Relaxed point defects in CaTa4O11 (P6322)

Each is one defect in a periodic cell, named by the atoms that it adds and removes. Nearby atoms may have rearranged, and its site needn't be the most stable one. Unless it was free, the lattice is the bulk crystal's, which may come from another functional.

Cu in place of one Ca atom (Ca5CuO66Ta24, charge +1), loosely relaxed in r2SCAN:
96
Lattice="9.3324 5.388 0 0 10.7761 0 0 0 12.2868" pbc="T T T"
Ta 1.087 2.031 0.013
Ta 4.259 3.454 0.004
Ta 7.084 5.405 0.01
Ta 4.229 7.346 0.012
Ta 7.309 8.822 0.032
O 5.374 9.416 0.001
O 5.383 12.124 0.022
O 8.596 14.935 0.014
O 8.53 6.797 0.056
O 1.524 10.854 0.127
O 9.3 9.06 0.27
O 6.251 14.351 0.43
O 3.061 9.002 0.456
O 4.121 3.094 1.922
O 0.685 5.546 1.896
O 6.792 5.668 1.92
O 4.578 7.4 1.919
O 1.005 8.357 1.903
O 7.13 8.435 1.885
O 3.602 11.154 1.926
O 7.759 12.729 1.915
O 1.466 2.488 2.016
Ta 0.029 7.165 3.046
Ta 3.113 1.828 3.093
Ca 6.218 3.595 3.061
Cu 0.885 4.1 3.072
Ta 6.229 7.188 3.067
Ca 3.113 8.971 3.075
O 9.113 10.795 4.129
O 2.042 3.212 4.247
O 5.587 5.651 4.218
O 1.63 7.403 4.214
O 5.198 8.435 4.217
O 2.46 11.131 4.221
O 4.633 12.854 4.237
O 8.346 13.697 4.213
O 7.761 7.339 4.251
O 3.112 9.014 5.703
O 6.211 14.307 5.687
O 0.065 3.511 5.878
O 7.051 12.049 6.016
O 7.715 5.325 6.134
Ta 5.382 5.381 6.126
Ta 8.189 7.299 6.102
Ta 2.008 7.362 6.135
Ta 5.115 8.814 6.129
O 0.758 9.349 6.117
O 7.044 9.372 6.08
O 4.782 10.748 6.122
Ta 8.531 10.691 6.128
Ta 2.156 10.773 6.141
Ta 8.186 14.166 6.143
O 0.666 1.173 6.176
O 3.891 4.102 6.198
O 1.601 5.402 6.215
O 3.902 6.762 6.151
Ta 5.143 12.639 6.161
Ta 2.049 3.513 6.276
O 3.1 1.789 6.487
O 0.01 7.12 6.529
O 6.22 7.167 6.618
O 8.702 10.435 8.028
O 2.52 10.508 8.04
O 5.225 13.046 8.04
O 7.81 14.047 8.039
O 1.629 3.333 8.134
O 5.648 5.043 8.064
O 2.082 7.748 8.068
O 8.321 7.658 8.081
O 4.691 8.77 8.057
Ca 6.191 7.163 9.215
Ta 9.238 8.916 9.212
Ta 3.105 8.988 9.197
Ca 3.106 12.562 9.246
Ca 9.323 12.57 9.184
Ta 6.223 14.357 9.227
O 0.584 5.122 10.293
O 7.689 8.753 10.343
O 0.952 2.308 10.399
O 4.639 3.312 10.361
O 6.825 5.06 10.371
O 4.081 7.754 10.364
O 1.473 8.783 10.384
O 3.628 10.514 10.389
O 7.247 13.086 10.383
O 6.206 7.185 11.812
O 3.071 1.834 11.901
O 9.324 12.575 11.927
O 2.361 4.078 12.214
Ta 0.924 5.4 12.152
O 2.37 6.709 12.233
O 7.629 10.762 12.245
O 4.685 5.385 12.275
Ta 1.08 8.905 12.264
Ta 3.925 10.777 12.284
Ta 7.295 12.641 12.282

Cu in place of one Ca atom (Ca13CuO154Ta56, charge -1), loosely relaxed in r2SCAN:
224
Lattice="-6.2216 0 12.2868 -9.3324 -5.388 -12.2868 -3.1108 -16.1641 0" pbc="T T T"
O -10.849 -19.564 -10.416
O -11.858 -15.773 -10.421
O -11.434 -13.056 -10.37
O -10.927 -8.735 -10.369
Ta -12.425 -14.34 -9.241
Ca -9.325 -12.564 -9.219
Ta -9.33 -8.977 -9.216
O -13.09 -15.854 -8.084
O -10.852 -14.121 -8.067
O -9.915 -10.482 -8.061
O -7.736 -8.738 -8.062
O -10.342 -7.721 -8.06
O -6.79 -5.112 -8.062
O -14.043 -19.561 -8.01
O -10.252 -18.534 -8.012
O -9.333 -12.574 -6.572
O -12.444 -7.189 -6.562
O -6.219 -7.19 -6.563
O -12.448 -17.961 -6.493
Ta -13.551 -19.616 -6.152
Ta -10.456 -18.096 -6.169
O -10.865 -16.157 -6.161
Ta -13.561 -12.712 -6.154
Ta -7.097 -5.384 -6.154
O -8.569 -4.082 -6.152
O -8.554 -17.489 -6.119
Ta -13.319 -16.181 -6.137
O -8.564 -14.834 -6.147
Ta -10.45 -14.233 -6.148
Ta -7.338 -12.711 -6.146
O -11.676 -12.111 -6.144
Ta -10.211 -10.779 -6.146
O -7.758 -10.779 -6.145
O -11.679 -9.458 -6.147
Ta -7.339 -8.842 -6.143
Ta -10.447 -7.321 -6.14
O -8.561 -6.73 -6.146
O -10.873 -5.404 -6.122
O -12.447 -14.376 -5.741
O -9.332 -8.987 -5.722
O -6.218 -3.595 -5.712
O -13.465 -19.227 -4.214
O -10.847 -18.214 -4.222
O -13.044 -16.447 -4.22
O -6.796 -16.449 -4.22
O -10.346 -13.834 -4.231
O -13.955 -12.823 -4.234
O -7.743 -12.823 -4.231
O -9.919 -11.075 -4.229
O -13.451 -8.451 -4.226
O -7.234 -8.448 -4.226
O -10.849 -7.446 -4.226
O -4.63 -7.435 -4.228
O -13.036 -5.693 -4.216
O -6.81 -5.685 -4.231
O -4.109 -3.049 -4.225
Ca -15.555 -19.758 -3.06
Ta -12.44 -17.972 -3.084
Ca -12.444 -14.374 -3.074
Ca -6.218 -14.363 -3.069
Ta -9.333 -12.577 -3.072
Ca -9.332 -8.987 -3.074
Ta -12.439 -7.191 -3.065
Ta -6.227 -7.181 -3.077
Ca -6.222 -3.585 -3.087
Ta -3.108 -1.795 -3.074
O -11.429 -19.224 -1.917
O -14.028 -18.201 -1.912
O -11.851 -16.459 -1.922
O -5.633 -16.452 -1.911
O -14.537 -13.827 -1.921
O -8.321 -13.833 -1.916
O -10.928 -12.818 -1.919
O -4.725 -12.805 -1.922
O -14.959 -11.067 -1.921
O -8.748 -11.072 -1.92
O -11.431 -8.459 -1.917
O -5.218 -8.439 -1.924
O -14.037 -7.442 -1.918
O -7.822 -7.426 -1.921
O -11.85 -5.697 -1.916
O -5.638 -5.676 -1.922
O -2.097 -3.052 -1.916
O -4.701 -2.037 -1.915
O -15.548 -19.758 -0.433
O -12.439 -14.367 -0.424
O -6.217 -14.36 -0.404
O -15.551 -8.979 -0.42
O -9.329 -8.983 -0.423
O -3.108 -8.97 -0.438
O -6.217 -3.589 -0.42
Ta -17.55 -19.609 0.027
Ta -14.436 -18.103 0.004
O -16.309 -17.486 0.004
O -10.092 -17.486 -0.002
O -14.011 -16.161 0.002
Ta -11.565 -16.166 -0.009
O -7.793 -16.16 -0.001
Ta -5.339 -16.161 0.003
O -16.312 -14.823 -0.02
O -10.099 -14.832 -0.002
O -3.883 -14.837 0.019
Ta -14.437 -14.234 -0.003
Ta -8.215 -14.229 0.007
Ta -11.325 -12.712 0.001
Ta -5.09 -12.704 -0.006
O -13.205 -12.1 -0.001
O -6.986 -12.096 -0.01
Ta -14.672 -10.774 -0.002
O -10.906 -10.778 0.002
Ta -8.447 -10.777 -0.003
O -4.695 -10.766 -0.005
Ta -2.23 -10.784 0.009
O -13.205 -9.45 0.003
O -6.989 -9.439 -0.002
Ta -11.323 -8.846 0
Ta -5.101 -8.836 -0.009
Ta -14.432 -7.317 -0.003
Ta -8.217 -7.322 -0.003
Ta -1.991 -7.32 -0.013
O -10.095 -6.72 -0.005
O -3.874 -6.709 -0.016
O -14.015 -5.397 -0.02
Ta -11.565 -5.385 0.013
O -7.795 -5.387 -0.001
Ta -5.343 -5.385 -0.006
O -1.573 -5.383 -0.01
O -10.094 -4.061 -0.005
O -3.875 -4.054 -0.001
Ta -8.217 -3.455 -0.005
Ta -1.991 -3.453 -0.001
Ta -5.102 -1.931 0
O -0.766 -1.329 0.003
O -12.436 -17.96 0.415
O -15.551 -12.568 0.415
O -9.332 -12.57 0.419
O -3.114 -12.566 0.35
O -12.439 -7.191 0.418
O -6.221 -7.178 0.41
O -3.108 -1.794 0.426
O -14.519 -18.501 1.916
O -11.857 -15.871 1.913
O -5.641 -15.867 1.921
O -14.035 -14.119 1.916
O -7.83 -14.125 1.919
O -11.431 -13.111 1.917
O -5.259 -13.055 1.944
O -14.967 -10.481 1.915
O -8.74 -10.486 1.916
O -10.92 -8.738 1.917
O -4.712 -8.708 1.907
O -14.543 -7.719 1.917
O -8.319 -7.725 1.916
O -11.816 -5.122 1.921
O -5.633 -5.095 1.913
O -7.81 -3.345 1.914
O -5.21 -2.333 1.917
Ta -15.567 -19.745 3.071
Ca -12.442 -17.967 3.074
Ta -12.44 -14.373 3.072
Ta -6.235 -14.394 3.097
Ca -9.333 -12.574 3.075
Cu -4.418 -11.81 3.07
Ta -9.328 -8.983 3.073
Ca -12.433 -7.18 3.068
Ca -6.22 -7.181 3.071
Ta -6.219 -3.592 3.07
Ca -3.114 -1.803 3.074
O -13.027 -15.872 4.23
O -6.849 -15.895 4.227
O -10.849 -14.126 4.231
O -13.451 -13.11 4.224
O -7.256 -13.115 4.234
O -9.913 -10.485 4.229
O -7.732 -8.739 4.226
O -10.335 -7.723 4.228
O -4.122 -7.705 4.221
O -6.805 -5.095 4.226
O -10.803 -3.368 4.224
O -4.625 -3.352 4.227
O -7.224 -2.334 4.229
O -12.436 -17.959 5.727
O -9.338 -12.575 5.731
O -6.224 -7.185 5.721
Ta -13.321 -16.168 6.148
O -10.864 -16.166 6.148
O -11.68 -12.106 6.142
O -5.467 -12.101 6.147
O -7.764 -10.779 6.145
O -11.679 -9.454 6.143
Ta -7.336 -8.847 6.145
Ta -10.448 -7.32 6.145
O -8.564 -6.719 6.143
Ta -7.102 -5.387 6.143
O -4.646 -5.391 6.142
O -8.561 -4.062 6.149
Ta -10.452 -3.453 6.132
Ta -4.226 -3.457 6.146
Ta -7.335 -1.934 6.147
Ta -7.097 -16.166 6.156
O -8.567 -14.841 6.156
Ta -10.449 -14.23 6.153
Ta -7.341 -12.716 6.151
Ta -10.21 -10.777 6.15
O -5.461 -9.453 6.151
O -10.863 -5.392 6.152
O -5.453 -1.333 6.153
O -12.444 -14.368 6.567
O -6.227 -14.373 6.581
O -9.332 -8.98 6.566
O -6.22 -3.594 6.565
O -10.343 -13.827 8.065
O -7.743 -12.814 8.063
O -9.922 -11.069 8.059
O -7.229 -8.441 8.061
O -6.802 -5.679 8.058
O -7.73 -2.041 8.064
Ta -9.323 -12.57 9.232
Ca -9.333 -8.982 9.217
Ta -6.213 -7.183 9.21
Ca -6.218 -3.594 9.215
O -8.321 -13.832 10.364
O -8.745 -11.052 10.357
O -7.811 -7.416 10.358

Cu in place of one Ca atom (Ca13CuO154Ta56, atomic moments summing to 1 μB), relaxed in r2SCAN:
224
Lattice="-6.2216 0 12.2868 -9.3324 -5.388 -12.2868 -3.1108 -16.1641 0" pbc="T T T"
O -11.809 -15.959 -10.391
O -11.423 -13.179 -10.386
O -10.932 -8.733 -10.372
O -10.947 -19.212 -10.328
Cu -11.615 -17.48 -9.209
Ta -12.419 -14.395 -9.224
Ca -9.321 -12.572 -9.215
Ta -9.34 -8.979 -9.21
O -12.783 -16.037 -8.096
O -10.822 -14.128 -8.069
O -9.923 -10.484 -8.06
O -7.743 -8.737 -8.064
O -10.351 -7.727 -8.055
O -6.839 -5.051 -8.057
O -14 -19.562 -8.014
O -10.392 -18.408 -8.033
O -9.324 -12.562 -6.571
O -12.456 -7.21 -6.565
O -6.224 -7.174 -6.583
O -12.406 -17.998 -6.42
Ta -13.559 -19.625 -6.154
Ta -13.28 -16.205 -6.159
O -11.674 -12.137 -6.16
Ta -10.417 -18.058 -6.065
O -8.541 -17.48 -6.114
O -10.828 -16.151 -6.1
O -8.549 -14.822 -6.148
Ta -10.436 -14.205 -6.144
Ta -13.564 -12.743 -6.145
Ta -7.331 -12.7 -6.144
Ta -10.218 -10.779 -6.14
O -7.748 -10.768 -6.145
O -11.69 -9.471 -6.134
Ta -7.348 -8.831 -6.144
Ta -10.461 -7.329 -6.136
O -8.56 -6.762 -6.144
O -10.905 -5.415 -6.12
Ta -7.122 -5.389 -6.138
O -8.612 -4.152 -6.114
O -12.432 -14.395 -5.747
O -9.343 -8.992 -5.714
O -6.233 -3.588 -5.729
O -13.465 -19.231 -4.199
O -10.817 -18.201 -4.174
O -13.029 -16.467 -4.241
O -6.79 -16.454 -4.225
O -10.345 -13.828 -4.227
O -13.953 -12.847 -4.241
O -7.741 -12.814 -4.233
O -9.929 -11.077 -4.232
O -13.467 -8.452 -4.216
O -7.235 -8.441 -4.225
O -10.869 -7.446 -4.22
O -4.633 -7.431 -4.234
O -13.041 -5.687 -4.222
O -6.804 -5.68 -4.226
O -4.123 -3.058 -4.224
Ca -15.567 -19.752 -3.078
Ta -12.465 -17.981 -3.066
Ca -12.434 -14.384 -3.075
Ca -6.226 -14.363 -3.063
Ta -9.33 -12.576 -3.066
Ca -9.348 -8.979 -3.071
Ta -12.467 -7.178 -3.076
Ta -6.226 -7.189 -3.071
Ta -3.102 -1.787 -3.064
Ca -6.219 -3.602 -3.046
O -11.451 -19.235 -1.908
O -14.044 -18.201 -1.904
O -11.873 -16.461 -1.915
O -5.627 -16.462 -1.912
O -14.536 -13.826 -1.923
O -8.333 -13.828 -1.917
O -10.936 -12.811 -1.921
O -4.719 -12.816 -1.943
O -14.977 -11.071 -1.918
O -8.761 -11.058 -1.924
O -11.453 -8.423 -1.905
O -5.21 -8.446 -1.918
O -14.054 -7.403 -1.901
O -7.817 -7.425 -1.914
O -11.882 -5.664 -1.901
O -5.632 -5.689 -1.911
O -2.097 -3.057 -1.914
O -4.699 -2.046 -1.915
O -15.566 -19.733 -0.387
O -12.437 -14.361 -0.428
O -6.223 -14.366 -0.443
O -15.557 -8.969 -0.409
O -9.35 -8.971 -0.425
O -3.112 -8.989 -0.422
O -6.219 -3.596 -0.416
Ta -2.199 -10.772 -0.078
Ta -17.559 -19.565 0.019
Ta -14.415 -18.095 0.015
O -16.294 -17.463 -0.037
O -10.092 -17.49 -0.008
O -14.003 -16.155 0.011
Ta -11.555 -16.159 -0.005
O -7.79 -16.162 0.002
Ta -5.345 -16.148 0.013
O -16.306 -14.821 -0.031
O -10.096 -14.833 -0.005
O -3.883 -14.806 0.029
Ta -14.421 -14.218 -0.001
Ta -8.21 -14.222 0.017
Ta -11.329 -12.702 -0.005
Ta -5.108 -12.709 0.012
O -13.219 -12.104 0
O -7.018 -12.113 -0.021
Ta -14.681 -10.768 0.002
O -10.92 -10.767 -0.002
Ta -8.463 -10.777 -0.007
O -4.762 -10.769 -0.024
O -13.217 -9.441 0.006
O -7.018 -9.425 0.004
Ta -5.117 -8.861 -0.004
Ta -11.338 -8.833 0.004
Ta -14.45 -7.293 0.014
Ta -8.223 -7.327 0.003
Ta -1.988 -7.329 -0.018
O -10.11 -6.703 0.018
O -3.867 -6.717 0.009
Ta -11.586 -5.378 -0.003
O -7.803 -5.393 0.005
Ta -5.339 -5.395 0.004
O -1.575 -5.395 -0.001
O -3.875 -4.066 0.002
O -10.115 -4.046 0.024
Ta -8.216 -3.464 0.004
Ta -1.999 -3.459 0.002
Ta -5.101 -1.928 0.001
O -0.762 -1.298 0.002
O -14.023 -5.346 0.075
O -3.123 -12.526 0.282
O -12.428 -17.958 0.425
O -15.556 -12.569 0.421
O -9.346 -12.567 0.422
O -12.453 -7.166 0.44
O -6.22 -7.19 0.433
O -3.106 -1.795 0.414
O -14.533 -18.467 1.934
O -11.854 -15.866 1.913
O -5.638 -15.875 1.922
O -14.04 -14.118 1.917
O -7.83 -14.128 1.919
O -11.44 -13.104 1.912
O -5.273 -13.125 1.873
O -14.974 -10.483 1.917
O -8.756 -10.479 1.911
O -4.681 -8.778 1.914
O -10.938 -8.727 1.923
O -14.555 -7.715 1.924
O -8.326 -7.718 1.921
O -5.631 -5.104 1.92
O -11.924 -5.036 1.923
O -7.816 -3.348 1.92
O -5.21 -2.341 1.915
Ta -15.566 -19.726 3.082
Ca -12.435 -17.948 3.077
Ta -12.438 -14.362 3.067
Ta -6.182 -14.345 3.073
Ca -9.322 -12.578 3.066
Ta -9.339 -8.981 3.068
Ca -12.459 -7.172 3.082
Ca -6.218 -7.202 3.062
Ta -6.22 -3.596 3.071
Ca -3.119 -1.788 3.076
O -13.022 -15.868 4.224
O -6.82 -15.883 4.226
O -10.843 -14.122 4.219
O -13.447 -13.104 4.224
O -7.231 -13.111 4.226
O -9.914 -10.482 4.226
O -7.74 -8.743 4.222
O -4.103 -7.809 4.22
O -10.341 -7.713 4.223
O -6.809 -5.107 4.221
O -4.631 -3.362 4.231
O -10.903 -3.306 4.242
O -7.226 -2.34 4.227
O -12.438 -17.962 5.718
O -9.325 -12.567 5.724
O -6.214 -7.201 5.703
Ta -13.294 -16.15 6.143
O -10.876 -16.166 6.135
Ta -7.086 -16.169 6.126
O -8.563 -14.843 6.135
Ta -10.434 -14.231 6.131
Ta -7.327 -12.72 6.139
O -11.674 -12.097 6.131
O -5.436 -12.12 6.12
Ta -10.219 -10.77 6.14
O -5.42 -9.47 6.07
O -11.677 -9.432 6.14
Ta -7.32 -8.867 6.129
Ta -10.449 -7.319 6.138
O -8.564 -6.716 6.141
O -10.86 -5.383 6.136
Ta -7.101 -5.4 6.133
O -4.645 -5.413 6.129
O -8.567 -4.065 6.135
Ta -4.236 -3.471 6.147
Ta -7.331 -1.935 6.143
O -5.457 -1.334 6.148
O -7.731 -10.784 6.152
Ta -10.445 -3.452 6.161
O -12.43 -14.358 6.563
O -6.222 -14.373 6.583
O -9.323 -8.981 6.556
O -6.225 -3.607 6.563
O -10.338 -13.843 8.049
O -7.208 -8.454 8.043
O -6.792 -5.695 8.05
O -7.752 -12.833 8.054
O -9.933 -11.074 8.052
O -7.739 -2.053 8.057
Ta -9.356 -12.585 9.205
Ca -9.338 -8.979 9.181
Ta -6.216 -7.191 9.211
Ca -6.226 -3.596 9.222
O -8.72 -11.047 10.316
O -8.33 -13.827 10.388
O -7.822 -7.434 10.356
